Relaxed surfaces of Rh5Al2As (Pbam)

Miller indices refer to the conventional cell with roughly a = 5.4 Å, b = 10.2 Å, c = 4.1 Å. A slab's termination, or an adsorbate's site, needn't be the most stable one. Unless it was free, the lattice is the bulk crystal's, which may come from another functional.

A (201) slab (16 Al, 8 As and 40 Rh atoms), relaxed in r2SCAN:
64
Lattice="9.6957 0 0 0 10.1238 0 0 0 22.2294" pbc="T T F"
Al 0.135 6.626 7.294
Rh 2.563 7.417 7.312
Rh 7.411 7.769 7.312
Al 4.983 8.559 7.294
Rh 5.211 6.038 7.521
Rh 0.364 9.148 7.521
As 7.827 0.009 7.711
As 2.979 5.053 7.711
Rh 7.877 5.092 7.987
Rh 3.029 10.094 7.987
Rh 5.629 1.011 8.11
Rh 0.781 4.05 8.11
Al 1.023 1.541 8.273
Rh 8.212 2.297 8.341
Rh 3.364 2.765 8.341
Al 5.871 3.521 8.273
Al 6.551 6.543 9.497
Rh 8.968 7.486 9.475
Rh 4.12 7.7 9.475
Al 1.703 8.643 9.497
Rh 1.815 6.134 9.664
Rh 6.663 9.051 9.664
Rh 9.308 0.053 10.01
Rh 4.46 5.009 10.01
As 9.322 5.085 9.978
As 4.474 10.101 9.978
Rh 2.239 1.122 10.453
Al 7.221 1.421 10.482
Rh 4.822 2.288 10.543
Rh 9.67 2.774 10.543
Al 2.373 3.641 10.482
Rh 7.087 3.94 10.453
Al 3.169 6.482 11.747
Rh 5.568 7.35 11.686
Rh 0.72 7.836 11.686
Al 8.017 8.703 11.747
Rh 8.151 6.184 11.776
Rh 3.303 9.002 11.776
Rh 1.082 5.115 12.22
Rh 5.93 10.071 12.22
As 1.068 0.023 12.251
As 5.916 5.039 12.251
Rh 8.575 1.072 12.566
Rh 3.727 3.99 12.566
Al 3.839 1.481 12.732
Al 8.687 3.581 12.732
Rh 1.422 2.424 12.755
Rh 6.27 2.638 12.755
Rh 2.178 7.359 13.888
Rh 7.026 7.827 13.888
Al 9.367 6.603 13.956
Al 4.519 8.583 13.956
Rh 4.761 6.073 14.119
Rh 9.608 9.112 14.119
Rh 2.513 0.03 14.242
Rh 7.361 5.032 14.242
As 2.563 5.071 14.519
As 7.411 10.115 14.519
Rh 5.178 0.976 14.708
Rh 0.331 4.086 14.708
Al 0.559 1.564 14.935
Rh 7.827 2.355 14.917
Rh 2.979 2.707 14.917
Al 5.407 3.497 14.935

A (201) slab with O added as an adsorbate (16 Al, 8 As, 1 O and 40 Rh atoms), relaxed in r2SCAN with the first 36 atoms held:
65
Lattice="9.6957 0 0 0 10.1238 0 0 0 22.2294" pbc="T T F"
Al 0.135 6.626 6.044
Al 4.983 8.559 6.044
Rh 2.563 7.417 6.062
Rh 7.411 7.769 6.062
Rh 5.211 6.038 6.271
Rh 0.364 9.148 6.271
As 7.827 0.009 6.461
As 2.979 5.053 6.461
Rh 7.877 5.092 6.737
Rh 3.029 10.094 6.737
Rh 5.629 1.011 6.86
Rh 0.781 4.05 6.86
Al 1.023 1.541 7.023
Al 5.871 3.521 7.023
Rh 8.212 2.297 7.091
Rh 3.364 2.765 7.091
Al 6.551 6.543 8.247
Rh 8.968 7.486 8.225
Rh 4.12 7.7 8.225
Al 1.703 8.643 8.247
Rh 1.815 6.134 8.414
Rh 6.663 9.051 8.414
As 9.322 5.085 8.728
As 4.474 10.101 8.728
Rh 9.308 0.053 8.76
Rh 4.46 5.009 8.76
Rh 2.239 1.122 9.203
Al 7.221 1.421 9.232
Al 2.373 3.641 9.232
Rh 7.087 3.94 9.203
Rh 4.822 2.288 9.293
Rh 9.67 2.774 9.293
Rh 5.568 7.35 10.436
Rh 0.72 7.836 10.436
Al 3.169 6.482 10.497
Al 8.017 8.703 10.497
Rh 8.148 6.185 10.527
Rh 3.294 9.018 10.551
As 1.076 0.025 11.014
As 5.906 5.033 10.985
Rh 1.087 5.111 10.97
Rh 5.923 10.073 10.956
Rh 8.566 1.075 11.332
Rh 3.723 3.973 11.338
Al 3.832 1.454 11.494
Rh 1.397 2.404 11.53
Rh 6.257 2.633 11.494
Al 8.677 3.587 11.489
Rh 2.162 7.33 12.627
Al 9.35 6.585 12.714
Rh 7.015 7.835 12.651
Al 4.52 8.584 12.708
Rh 4.75 6.082 12.847
Rh 9.597 9.089 12.832
Rh 7.329 5.038 12.987
Rh 2.541 10.095 13.033
As 2.574 5.035 13.275
As 7.44 10.116 13.311
Rh 5.222 0.967 13.46
Rh 0.312 4.113 13.461
Al 5.341 3.506 13.639
Rh 7.791 2.372 13.679
Rh 2.933 2.662 13.684
Al 0.413 1.557 13.785
O 1.911 1.141 14.645

A (201) slab with O added as an adsorbate (16 Al, 8 As, 1 O and 40 Rh atoms), relaxed in r2SCAN with the first 36 atoms held:
65
Lattice="9.6957 0 0 0 10.1238 0 0 0 22.2294" pbc="T T F"
Al 0.135 6.626 6.044
Al 4.983 8.559 6.044
Rh 2.563 7.417 6.062
Rh 7.411 7.769 6.062
Rh 5.211 6.038 6.271
Rh 0.364 9.148 6.271
As 7.827 0.009 6.461
As 2.979 5.053 6.461
Rh 7.877 5.092 6.737
Rh 3.029 10.094 6.737
Rh 5.629 1.011 6.86
Rh 0.781 4.05 6.86
Al 1.023 1.541 7.023
Al 5.871 3.521 7.023
Rh 8.212 2.297 7.091
Rh 3.364 2.765 7.091
Al 6.551 6.543 8.247
Rh 8.968 7.486 8.225
Rh 4.12 7.7 8.225
Al 1.703 8.643 8.247
Rh 1.815 6.134 8.414
Rh 6.663 9.051 8.414
As 9.322 5.085 8.728
As 4.474 10.101 8.728
Rh 9.308 0.053 8.76
Rh 4.46 5.009 8.76
Rh 2.239 1.122 9.203
Al 7.221 1.421 9.232
Al 2.373 3.641 9.232
Rh 7.087 3.94 9.203
Rh 4.822 2.288 9.293
Rh 9.67 2.774 9.293
Rh 5.568 7.35 10.436
Rh 0.72 7.836 10.436
Al 3.169 6.482 10.497
Al 8.017 8.703 10.497
Rh 8.14 6.186 10.522
Rh 3.31 9.024 10.556
Rh 1.064 5.101 10.928
As 1.071 0.029 10.996
As 5.91 5.034 10.993
Rh 5.929 10.079 10.958
Rh 8.564 1.044 11.343
Rh 3.717 3.982 11.314
Al 3.807 1.46 11.498
Rh 1.384 2.395 11.545
Rh 6.26 2.634 11.492
Al 8.69 3.566 11.498
Rh 2.202 7.281 12.62
Rh 7.044 7.859 12.638
Al 9.377 6.578 12.691
Al 4.546 8.576 12.717
Rh 4.784 6.063 12.872
Rh 9.68 9.028 12.879
Rh 7.365 5.064 12.978
Rh 2.514 10.042 13.022
As 7.464 0.019 13.308
As 2.614 5.026 13.303
Rh 5.198 0.99 13.445
Rh 0.35 4.146 13.468
Rh 7.797 2.405 13.661
Rh 3.02 2.683 13.676
Al 5.423 3.521 13.68
Al 0.509 1.724 13.884
O 0.925 0.089 14.36

A (201) slab with OH added as an adsorbate (16 Al, 8 As, 1 H, 1 O and 40 Rh atoms), relaxed in r2SCAN with the first 36 atoms held:
66
Lattice="9.6957 0 0 0 10.1238 0 0 0 22.2294" pbc="T T F"
Al 0.135 6.626 6.044
Al 4.983 8.559 6.044
Rh 2.563 7.417 6.062
Rh 7.411 7.769 6.062
Rh 5.211 6.038 6.271
Rh 0.364 9.148 6.271
As 7.827 0.009 6.461
As 2.979 5.053 6.461
Rh 7.877 5.092 6.737
Rh 3.029 10.094 6.737
Rh 5.629 1.011 6.86
Rh 0.781 4.05 6.86
Al 1.023 1.541 7.023
Al 5.871 3.521 7.023
Rh 8.212 2.297 7.091
Rh 3.364 2.765 7.091
Al 6.551 6.543 8.247
Rh 8.968 7.486 8.225
Rh 4.12 7.7 8.225
Al 1.703 8.643 8.247
Rh 1.815 6.134 8.414
Rh 6.663 9.051 8.414
As 9.322 5.085 8.728
As 4.474 10.101 8.728
Rh 9.308 0.053 8.76
Rh 4.46 5.009 8.76
Rh 2.239 1.122 9.203
Al 7.221 1.421 9.232
Al 2.373 3.641 9.232
Rh 7.087 3.94 9.203
Rh 4.822 2.288 9.293
Rh 9.67 2.774 9.293
Rh 5.568 7.35 10.436
Rh 0.72 7.836 10.436
Al 3.169 6.482 10.497
Al 8.017 8.703 10.497
Rh 8.149 6.188 10.519
Rh 3.302 9.001 10.525
Rh 1.072 5.102 10.949
As 1.071 0.029 11.001
As 5.913 5.041 10.997
Rh 5.925 10.077 10.97
Rh 8.561 1.074 11.314
Rh 3.721 4.001 11.303
Al 3.839 1.496 11.477
Rh 6.274 2.661 11.522
Al 8.691 3.573 11.487
Rh 1.394 2.4 11.565
Rh 2.18 7.369 12.643
Rh 7.023 7.843 12.635
Al 9.367 6.641 12.7
Al 4.518 8.588 12.709
Rh 4.772 6.075 12.873
Rh 9.618 9.137 12.854
Rh 2.524 0.059 12.994
Rh 7.378 5.064 12.975
As 7.415 0.014 13.245
As 2.575 5.079 13.25
Rh 0.324 4.18 13.443
Rh 5.18 0.982 13.455
Rh 7.82 2.415 13.675
Rh 3.031 2.734 13.674
Al 5.482 3.494 13.738
Al 0.714 1.576 13.921
O 9.283 1.667 15.299
H 9.425 2.299 16.009

A (201) slab with OH added as an adsorbate (16 Al, 8 As, 1 H, 1 O and 40 Rh atoms), relaxed in r2SCAN with the first 36 atoms held:
66
Lattice="9.6957 0 0 0 10.1238 0 0 0 22.2294" pbc="T T F"
Al 0.135 6.626 6.044
Al 4.983 8.559 6.044
Rh 2.563 7.417 6.062
Rh 7.411 7.769 6.062
Rh 5.211 6.038 6.271
Rh 0.364 9.148 6.271
As 7.827 0.009 6.461
As 2.979 5.053 6.461
Rh 7.877 5.092 6.737
Rh 3.029 10.094 6.737
Rh 5.629 1.011 6.86
Rh 0.781 4.05 6.86
Al 1.023 1.541 7.023
Al 5.871 3.521 7.023
Rh 8.212 2.297 7.091
Rh 3.364 2.765 7.091
Al 6.551 6.543 8.247
Rh 8.968 7.486 8.225
Rh 4.12 7.7 8.225
Al 1.703 8.643 8.247
Rh 1.815 6.134 8.414
Rh 6.663 9.051 8.414
As 9.322 5.085 8.728
As 4.474 10.101 8.728
Rh 9.308 0.053 8.76
Rh 4.46 5.009 8.76
Rh 2.239 1.122 9.203
Al 7.221 1.421 9.232
Al 2.373 3.641 9.232
Rh 7.087 3.94 9.203
Rh 4.822 2.288 9.293
Rh 9.67 2.774 9.293
Rh 5.568 7.35 10.436
Rh 0.72 7.836 10.436
Al 3.169 6.482 10.497
Al 8.017 8.703 10.497
Rh 3.295 9 10.522
Rh 8.147 6.154 10.56
As 1.072 0.028 11
As 5.908 5.026 10.993
Rh 1.08 5.111 10.961
Rh 5.924 10.083 10.951
Rh 8.576 1.084 11.292
Rh 3.712 3.997 11.328
Al 3.845 1.483 11.496
Rh 1.417 2.42 11.497
Al 8.68 3.602 11.502
Rh 6.247 2.668 11.554
Rh 2.158 7.352 12.644
Rh 7.028 7.853 12.624
Al 9.368 6.6 12.724
Al 4.519 8.605 12.694
Rh 4.756 6.144 12.792
Rh 9.61 9.116 12.857
Rh 2.518 0.011 12.995
Rh 7.363 5.098 13.004
As 7.425 0.004 13.249
As 2.614 5.07 13.303
Rh 5.193 0.938 13.474
Rh 0.383 4.079 13.457
Al 0.615 1.556 13.705
Rh 7.918 2.324 13.654
Rh 2.989 2.693 13.666
Al 5.387 3.374 13.847
O 6.194 4.571 14.895
H 6.724 4.383 15.676

A (201) slab (16 Al, 8 As and 40 Rh atoms), relaxed in HSE06+D4 with the first 36 atoms held:
64
Lattice="9.6957 0 0 0 10.1238 0 0 0 22.2294" pbc="T T F"
Al 0.135 6.626 6.044
Al 4.983 8.559 6.044
Rh 2.563 7.417 6.062
Rh 7.411 7.769 6.062
Rh 5.211 6.038 6.271
Rh 0.364 9.148 6.271
As 7.827 0.009 6.461
As 2.979 5.053 6.461
Rh 7.877 5.092 6.737
Rh 3.029 10.094 6.737
Rh 5.629 1.011 6.86
Rh 0.781 4.05 6.86
Al 1.023 1.541 7.023
Al 5.871 3.521 7.023
Rh 8.212 2.297 7.091
Rh 3.364 2.765 7.091
Al 6.551 6.543 8.247
Rh 8.968 7.486 8.225
Rh 4.12 7.7 8.225
Al 1.703 8.643 8.247
Rh 1.815 6.134 8.414
Rh 6.663 9.051 8.414
As 9.322 5.085 8.728
As 4.474 10.101 8.728
Rh 9.308 0.053 8.76
Rh 4.46 5.009 8.76
Rh 2.239 1.122 9.203
Al 7.221 1.421 9.232
Al 2.373 3.641 9.232
Rh 7.087 3.94 9.203
Rh 4.822 2.288 9.293
Rh 9.67 2.774 9.293
Rh 5.568 7.35 10.436
Rh 0.72 7.836 10.436
Al 3.169 6.482 10.497
Al 8.017 8.703 10.497
Rh 8.15 6.194 10.468
Rh 3.302 8.992 10.468
As 1.06 0.014 10.937
As 5.908 5.048 10.937
Rh 1.082 5.105 10.914
Rh 5.93 10.081 10.914
Rh 8.588 1.089 11.252
Rh 3.741 3.973 11.252
Al 3.817 1.471 11.419
Rh 1.417 2.419 11.436
Rh 6.265 2.643 11.436
Al 8.665 3.591 11.419
Al 9.347 6.618 12.614
Rh 2.161 7.323 12.589
Rh 7.009 7.863 12.589
Al 4.499 8.567 12.614
Rh 4.745 6.052 12.794
Rh 9.593 9.134 12.794
Rh 2.505 0.009 12.894
Rh 7.353 5.053 12.894
As 7.394 0.015 13.113
As 2.546 5.047 13.113
Rh 5.17 0.988 13.364
Rh 0.322 4.074 13.364
Al 0.526 1.557 13.542
Al 5.374 3.505 13.542
Rh 7.808 2.343 13.578
Rh 2.96 2.719 13.578

A (201) slab with O added as an adsorbate (16 Al, 8 As, 1 O and 40 Rh atoms), relaxed in HSE06+D4 with the first 36 atoms held:
65
Lattice="9.6957 0 0 0 10.1238 0 0 0 22.2294" pbc="T T F"
Al 0.135 6.626 6.044
Al 4.983 8.559 6.044
Rh 2.563 7.417 6.062
Rh 7.411 7.769 6.062
Rh 5.211 6.038 6.271
Rh 0.364 9.148 6.271
As 7.827 0.009 6.461
As 2.979 5.053 6.461
Rh 7.877 5.092 6.737
Rh 3.029 10.094 6.737
Rh 5.629 1.011 6.86
Rh 0.781 4.05 6.86
Al 1.023 1.541 7.023
Al 5.871 3.521 7.023
Rh 8.212 2.297 7.091
Rh 3.364 2.765 7.091
Al 6.551 6.543 8.247
Rh 8.968 7.486 8.225
Rh 4.12 7.7 8.225
Al 1.703 8.643 8.247
Rh 1.815 6.134 8.414
Rh 6.663 9.051 8.414
As 9.322 5.085 8.728
As 4.474 10.101 8.728
Rh 9.308 0.053 8.76
Rh 4.46 5.009 8.76
Rh 2.239 1.122 9.203
Al 7.221 1.421 9.232
Al 2.373 3.641 9.232
Rh 7.087 3.94 9.203
Rh 4.822 2.288 9.293
Rh 9.67 2.774 9.293
Rh 5.568 7.35 10.436
Rh 0.72 7.836 10.436
Al 3.169 6.482 10.497
Al 8.017 8.703 10.497
Rh 8.147 6.195 10.47
Rh 3.294 9.01 10.495
As 5.896 5.041 10.923
Rh 1.082 5.106 10.914
Rh 5.928 10.076 10.912
As 1.068 0.015 10.953
Rh 8.58 1.099 11.269
Rh 3.731 3.956 11.28
Al 3.807 1.437 11.418
Rh 1.388 2.406 11.442
Rh 6.245 2.639 11.427
Al 8.644 3.601 11.416
Al 9.33 6.595 12.626
Rh 2.144 7.298 12.576
Rh 6.991 7.857 12.602
Al 4.495 8.56 12.62
Rh 9.567 9.102 12.749
Rh 4.724 6.052 12.769
Rh 7.315 5.058 12.889
Rh 2.527 10.067 12.938
As 7.395 0.016 13.133
As 2.543 5.014 13.124
Rh 5.185 0.981 13.367
Rh 0.297 4.103 13.352
Al 5.299 3.504 13.503
Al 0.383 1.542 13.623
Rh 7.774 2.357 13.58
Rh 2.884 2.651 13.569
O 1.868 1.144 14.494

A (201) slab with OH added as an adsorbate (16 Al, 8 As, 1 H, 1 O and 40 Rh atoms), relaxed in HSE06+D4 with the first 36 atoms held:
66
Lattice="9.6957 0 0 0 10.1238 0 0 0 22.2294" pbc="T T F"
Al 0.135 6.626 6.044
Al 4.983 8.559 6.044
Rh 2.563 7.417 6.062
Rh 7.411 7.769 6.062
Rh 5.211 6.038 6.271
Rh 0.364 9.148 6.271
As 7.827 0.009 6.461
As 2.979 5.053 6.461
Rh 7.877 5.092 6.737
Rh 3.029 10.094 6.737
Rh 5.629 1.011 6.86
Rh 0.781 4.05 6.86
Al 1.023 1.541 7.023
Al 5.871 3.521 7.023
Rh 8.212 2.297 7.091
Rh 3.364 2.765 7.091
Al 6.551 6.543 8.247
Rh 8.968 7.486 8.225
Rh 4.12 7.7 8.225
Al 1.703 8.643 8.247
Rh 1.815 6.134 8.414
Rh 6.663 9.051 8.414
As 9.322 5.085 8.728
As 4.474 10.101 8.728
Rh 9.308 0.053 8.76
Rh 4.46 5.009 8.76
Rh 2.239 1.122 9.203
Al 7.221 1.421 9.232
Al 2.373 3.641 9.232
Rh 7.087 3.94 9.203
Rh 4.822 2.288 9.293
Rh 9.67 2.774 9.293
Rh 5.568 7.35 10.436
Rh 0.72 7.836 10.436
Al 3.169 6.482 10.497
Al 8.017 8.703 10.497
Rh 8.147 6.196 10.46
Rh 3.3 8.989 10.469
As 1.061 0.02 10.937
Rh 1.059 5.088 10.882
As 5.898 5.052 10.926
Rh 5.926 10.092 10.917
Rh 3.73 3.984 11.243
Rh 8.577 1.1 11.256
Al 3.819 1.488 11.415
Rh 6.261 2.673 11.446
Al 8.663 3.592 11.419
Rh 1.386 2.399 11.488
Al 9.338 6.654 12.616
Rh 2.161 7.341 12.593
Rh 7.006 7.888 12.59
Al 4.502 8.584 12.617
Rh 4.75 6.065 12.788
Rh 9.595 9.158 12.771
Rh 2.514 0.047 12.891
Rh 7.351 5.098 12.869
As 7.401 0.051 13.107
As 2.552 5.06 13.092
Rh 0.304 4.197 13.346
Rh 5.175 1.014 13.367
Rh 7.784 2.438 13.562
Rh 2.99 2.744 13.581
Al 5.432 3.519 13.586
Al 0.641 1.545 13.735
O 9.256 1.711 15.138
H 9.446 2.331 15.842

A (201) slab with H added as an adsorbate (16 Al, 8 As, 1 H and 40 Rh atoms), relaxed in r2SCAN with the first 36 atoms held:
65
Lattice="9.6957 0 0 0 10.1238 0 0 0 22.2294" pbc="T T F"
Al 0.135 6.626 6.044
Al 4.983 8.559 6.044
Rh 2.563 7.417 6.062
Rh 7.411 7.769 6.062
Rh 5.211 6.038 6.271
Rh 0.364 9.148 6.271
As 7.827 0.009 6.461
As 2.979 5.053 6.461
Rh 7.877 5.092 6.737
Rh 3.029 10.094 6.737
Rh 5.629 1.011 6.86
Rh 0.781 4.05 6.86
Al 1.023 1.541 7.023
Al 5.871 3.521 7.023
Rh 8.212 2.297 7.091
Rh 3.364 2.765 7.091
Al 6.551 6.543 8.247
Rh 8.968 7.486 8.225
Rh 4.12 7.7 8.225
Al 1.703 8.643 8.247
Rh 1.815 6.134 8.414
Rh 6.663 9.051 8.414
As 9.322 5.085 8.728
As 4.474 10.101 8.728
Rh 9.308 0.053 8.76
Rh 4.46 5.009 8.76
Rh 2.239 1.122 9.203
Al 7.221 1.421 9.232
Al 2.373 3.641 9.232
Rh 7.087 3.94 9.203
Rh 4.822 2.288 9.293
Rh 9.67 2.774 9.293
Rh 5.568 7.35 10.436
Rh 0.72 7.836 10.436
Al 3.169 6.482 10.497
Al 8.017 8.703 10.497
Rh 8.149 6.185 10.526
Rh 3.298 9.01 10.535
As 1.078 0.023 11.01
As 5.91 5.037 10.998
Rh 1.081 5.113 10.967
Rh 5.932 10.071 10.973
Rh 8.581 1.079 11.309
Rh 3.725 3.982 11.324
Al 3.84 1.471 11.49
Rh 1.418 2.423 11.5
Rh 6.271 2.642 11.505
Al 8.682 3.586 11.476
Rh 2.165 7.346 12.638
Rh 7.025 7.826 12.639
Al 9.358 6.593 12.707
Al 4.518 8.577 12.715
Rh 4.752 6.072 12.861
Rh 9.603 9.11 12.851
Rh 2.524 0.017 13.045
Rh 7.351 5.024 12.989
As 2.557 5.062 13.27
As 7.399 10.117 13.255
Rh 5.172 0.964 13.488
Rh 0.325 4.07 13.453
Al 0.546 1.551 13.673
Rh 7.82 2.344 13.665
Rh 2.959 2.702 13.711
Al 5.393 3.488 13.682
H 3.496 1.012 14.272

A (201) slab with H added as an adsorbate (16 Al, 8 As, 1 H and 40 Rh atoms), relaxed in r2SCAN with the first 36 atoms held:
65
Lattice="9.6957 0 0 0 10.1238 0 0 0 22.2294" pbc="T T F"
Al 0.135 6.626 6.044
Al 4.983 8.559 6.044
Rh 2.563 7.417 6.062
Rh 7.411 7.769 6.062
Rh 5.211 6.038 6.271
Rh 0.364 9.148 6.271
As 7.827 0.009 6.461
As 2.979 5.053 6.461
Rh 7.877 5.092 6.737
Rh 3.029 10.094 6.737
Rh 5.629 1.011 6.86
Rh 0.781 4.05 6.86
Al 1.023 1.541 7.023
Al 5.871 3.521 7.023
Rh 8.212 2.297 7.091
Rh 3.364 2.765 7.091
Al 6.551 6.543 8.247
Rh 8.968 7.486 8.225
Rh 4.12 7.7 8.225
Al 1.703 8.643 8.247
Rh 1.815 6.134 8.414
Rh 6.663 9.051 8.414
As 9.322 5.085 8.728
As 4.474 10.101 8.728
Rh 9.308 0.053 8.76
Rh 4.46 5.009 8.76
Rh 2.239 1.122 9.203
Al 7.221 1.421 9.232
Al 2.373 3.641 9.232
Rh 7.087 3.94 9.203
Rh 4.822 2.288 9.293
Rh 9.67 2.774 9.293
Rh 5.568 7.35 10.436
Rh 0.72 7.836 10.436
Al 3.169 6.482 10.497
Al 8.017 8.703 10.497
Rh 8.147 6.183 10.527
Rh 3.302 9 10.524
As 1.065 0.028 10.995
As 5.91 5.041 11.007
Rh 1.075 5.115 10.964
Rh 5.933 10.072 10.963
Rh 8.57 1.077 11.32
Rh 3.722 4.006 11.32
Al 3.843 1.49 11.486
Rh 1.423 2.427 11.503
Rh 6.272 2.647 11.506
Al 8.686 3.585 11.467
Rh 2.182 7.357 12.634
Al 9.357 6.613 12.701
Rh 7.002 7.897 12.691
Al 4.501 8.593 12.712
Rh 4.751 6.075 12.92
Rh 9.611 9.116 12.857
Rh 2.509 0.039 12.986
Rh 7.355 5.035 13.029
As 7.441 0.03 13.313
As 2.542 5.071 13.27
Rh 0.32 4.084 13.449
Rh 5.182 0.978 13.458
H 6.352 6.473 13.635
Al 0.559 1.57 13.69
Rh 7.833 2.375 13.67
Rh 2.977 2.714 13.669
Al 5.405 3.494 13.687

A (201) slab with CO added as an adsorbate (16 Al, 8 As, 1 C, 1 O and 40 Rh atoms), relaxed in r2SCAN with the first 36 atoms held:
66
Lattice="9.6957 0 0 0 10.1238 0 0 0 22.2294" pbc="T T F"
Al 0.135 6.626 6.044
Al 4.983 8.559 6.044
Rh 2.563 7.417 6.062
Rh 7.411 7.769 6.062
Rh 5.211 6.038 6.271
Rh 0.364 9.148 6.271
As 7.827 0.009 6.461
As 2.979 5.053 6.461
Rh 7.877 5.092 6.737
Rh 3.029 10.094 6.737
Rh 5.629 1.011 6.86
Rh 0.781 4.05 6.86
Al 1.023 1.541 7.023
Al 5.871 3.521 7.023
Rh 8.212 2.297 7.091
Rh 3.364 2.765 7.091
Al 6.551 6.543 8.247
Rh 8.968 7.486 8.225
Rh 4.12 7.7 8.225
Al 1.703 8.643 8.247
Rh 1.815 6.134 8.414
Rh 6.663 9.051 8.414
As 9.322 5.085 8.728
As 4.474 10.101 8.728
Rh 9.308 0.053 8.76
Rh 4.46 5.009 8.76
Rh 2.239 1.122 9.203
Al 7.221 1.421 9.232
Al 2.373 3.641 9.232
Rh 7.087 3.94 9.203
Rh 4.822 2.288 9.293
Rh 9.67 2.774 9.293
Rh 5.568 7.35 10.436
Rh 0.72 7.836 10.436
Al 3.169 6.482 10.497
Al 8.017 8.703 10.497
Rh 8.138 6.164 10.545
Rh 3.303 9.001 10.523
As 1.057 0.024 10.991
As 5.919 5.038 11.003
Rh 1.084 5.114 10.983
Rh 5.932 10.074 10.971
Rh 8.568 1.09 11.343
Rh 3.724 3.986 11.321
Al 3.834 1.478 11.473
Rh 1.423 2.417 11.499
Rh 6.264 2.647 11.492
Al 8.682 3.607 11.492
Rh 2.198 7.358 12.64
Rh 7.023 7.846 12.639
Al 9.389 6.631 12.69
Al 4.525 8.602 12.701
Rh 4.783 6.071 12.855
Rh 9.604 9.126 12.864
Rh 2.511 0.036 12.98
Rh 7.418 5.063 13.12
As 7.4 0 13.285
As 2.564 5.076 13.282
Rh 5.179 1.02 13.453
Rh 0.309 4.091 13.516
Al 0.53 1.543 13.647
Al 5.331 3.543 13.624
Rh 7.791 2.408 13.735
Rh 2.942 2.713 13.671
C 8.343 4.177 14.767
O 8.302 4.374 15.93

A (201) slab with CO added as an adsorbate (16 Al, 8 As, 1 C, 1 O and 40 Rh atoms), relaxed in r2SCAN with the first 36 atoms held:
66
Lattice="9.6957 0 0 0 10.1238 0 0 0 22.2294" pbc="T T F"
Al 0.135 6.626 6.044
Al 4.983 8.559 6.044
Rh 2.563 7.417 6.062
Rh 7.411 7.769 6.062
Rh 5.211 6.038 6.271
Rh 0.364 9.148 6.271
As 7.827 0.009 6.461
As 2.979 5.053 6.461
Rh 7.877 5.092 6.737
Rh 3.029 10.094 6.737
Rh 5.629 1.011 6.86
Rh 0.781 4.05 6.86
Al 1.023 1.541 7.023
Al 5.871 3.521 7.023
Rh 8.212 2.297 7.091
Rh 3.364 2.765 7.091
Al 6.551 6.543 8.247
Rh 8.968 7.486 8.225
Rh 4.12 7.7 8.225
Al 1.703 8.643 8.247
Rh 1.815 6.134 8.414
Rh 6.663 9.051 8.414
As 9.322 5.085 8.728
As 4.474 10.101 8.728
Rh 9.308 0.053 8.76
Rh 4.46 5.009 8.76
Rh 2.239 1.122 9.203
Al 7.221 1.421 9.232
Al 2.373 3.641 9.232
Rh 7.087 3.94 9.203
Rh 4.822 2.288 9.293
Rh 9.67 2.774 9.293
Rh 5.568 7.35 10.436
Rh 0.72 7.836 10.436
Al 3.169 6.482 10.497
Al 8.017 8.703 10.497
Rh 8.152 6.179 10.527
Rh 3.305 8.998 10.524
As 1.067 0.024 11.003
As 5.9 5.034 10.989
Rh 1.082 5.105 10.974
Rh 5.935 10.066 10.979
Rh 8.577 1.079 11.317
Rh 3.709 3.97 11.357
Al 3.835 1.465 11.474
Rh 1.437 2.413 11.517
Rh 6.267 2.638 11.501
Al 8.693 3.581 11.488
Rh 2.168 7.367 12.635
Rh 7.02 7.818 12.637
Al 9.359 6.595 12.711
Al 4.516 8.597 12.714
Rh 4.749 6.086 12.845
Rh 9.589 9.115 12.863
Rh 2.502 0.019 12.98
Rh 7.341 5.024 12.984
As 2.551 5.083 13.278
As 7.382 10.113 13.263
Rh 5.166 0.986 13.452
Rh 0.314 4.097 13.469
Al 0.511 1.55 13.647
Al 5.341 3.521 13.649
Rh 7.807 2.359 13.667
Rh 2.923 2.68 13.84
C 3.14 2.408 15.656
O 3.254 2.232 16.785

A (201) slab with H added as an adsorbate (16 Al, 8 As, 1 H and 40 Rh atoms), relaxed in HSE06+D4 with the first 36 atoms held:
65
Lattice="9.6957 0 0 0 10.1238 0 0 0 22.2294" pbc="T T F"
Al 0.135 6.626 6.044
Al 4.983 8.559 6.044
Rh 2.563 7.417 6.062
Rh 7.411 7.769 6.062
Rh 5.211 6.038 6.271
Rh 0.364 9.148 6.271
As 7.827 0.009 6.461
As 2.979 5.053 6.461
Rh 7.877 5.092 6.737
Rh 3.029 10.094 6.737
Rh 5.629 1.011 6.86
Rh 0.781 4.05 6.86
Al 1.023 1.541 7.023
Al 5.871 3.521 7.023
Rh 8.212 2.297 7.091
Rh 3.364 2.765 7.091
Al 6.551 6.543 8.247
Rh 8.968 7.486 8.225
Rh 4.12 7.7 8.225
Al 1.703 8.643 8.247
Rh 1.815 6.134 8.414
Rh 6.663 9.051 8.414
As 9.322 5.085 8.728
As 4.474 10.101 8.728
Rh 9.308 0.053 8.76
Rh 4.46 5.009 8.76
Rh 2.239 1.122 9.203
Al 7.221 1.421 9.232
Al 2.373 3.641 9.232
Rh 7.087 3.94 9.203
Rh 4.822 2.288 9.293
Rh 9.67 2.774 9.293
Rh 5.568 7.35 10.436
Rh 0.72 7.836 10.436
Al 3.169 6.482 10.497
Al 8.017 8.703 10.497
Rh 8.148 6.197 10.47
Rh 3.295 8.996 10.478
As 1.065 0.014 10.943
As 5.9 5.043 10.936
Rh 1.082 5.109 10.916
Rh 5.928 10.081 10.907
Rh 8.59 1.098 11.246
Rh 3.733 3.967 11.261
Al 3.815 1.466 11.418
Rh 1.408 2.421 11.432
Rh 6.266 2.649 11.435
Al 8.658 3.596 11.413
Al 9.331 6.614 12.622
Rh 2.144 7.312 12.59
Rh 7.005 7.861 12.592
Al 4.487 8.562 12.633
Rh 4.736 6.053 12.781
Rh 9.575 9.129 12.768
Rh 2.517 0.018 12.933
Rh 7.341 5.038 12.894
As 7.369 0.018 13.103
As 2.54 5.046 13.115
Rh 5.155 0.968 13.379
Rh 0.317 4.059 13.359
Al 0.532 1.54 13.546
Rh 7.808 2.328 13.575
Rh 2.933 2.724 13.629
Al 5.363 3.478 13.554
H 3.478 1.03 14.135
